Relaxed point defects in YO (R-3m)

Each is one defect in a periodic cell, named by the atoms that it adds and removes. Nearby atoms may have rearranged, and its site needn't be the most stable one. Unless it was free, the lattice is the bulk crystal's, which may come from another functional.

One O vacancy (O23Y24), relaxed in r2SCAN:
47
Lattice="-7.1911 2.0759 -6.4543 -1.7978 -7.2656 -6.4543 -1.7978 -1.0379 12.9086" pbc="T T T"
O -7.234 -4.177 -8.669
Y -7.19 -4.151 -6.459
Y -3.588 -4.184 -6.427
Y -5.417 -1.015 -6.427
O -7.172 -4.141 -4.268
O -3.604 -4.117 -4.231
O -5.368 -1.062 -4.231
Y -8.965 -5.176 -3.256
Y -5.389 -5.194 -3.216
Y -1.797 -5.117 -3.197
Y -7.193 -2.07 -3.216
Y -3.597 -2.077 -3.187
Y -5.329 1.002 -3.197
O -3.552 -6.254 -2.22
O -7.196 -6.218 -2.182
O -8.983 -3.123 -2.182
O -5.405 -3.12 -2.167
O -1.789 -3.104 -2.166
O -3.582 0.003 -2.166
O -7.192 0.051 -2.22
Y -7.221 -6.223 0.016
Y -3.587 -6.231 -0.01
Y -9 -3.143 0.016
Y -5.397 -3.116 0.016
Y -1.775 -3.08 0.038
Y -7.19 0.009 -0.01
Y -3.555 0.002 0.038
O -7.161 -6.232 2.212
O -3.598 -6.22 2.181
O -8.978 -3.086 2.212
O -5.404 -3.12 2.206
O -1.831 -3.143 2.227
O -7.185 -0.006 2.181
O -3.637 -0.014 2.227
Y -5.389 -7.257 3.223
Y -7.197 -4.155 3.241
Y -8.979 -1.038 3.223
Y -3.61 -4.171 3.252
Y -1.87 -1.08 3.265
Y -5.417 -1.04 3.252
O -5.403 -5.192 4.284
O -7.198 -2.084 4.284
O -3.627 -2.094 4.286
Y -3.612 -2.086 6.478
O -3.602 -2.079 8.661
O -1.775 -1.025 10.685
Y -1.794 -1.036 12.775
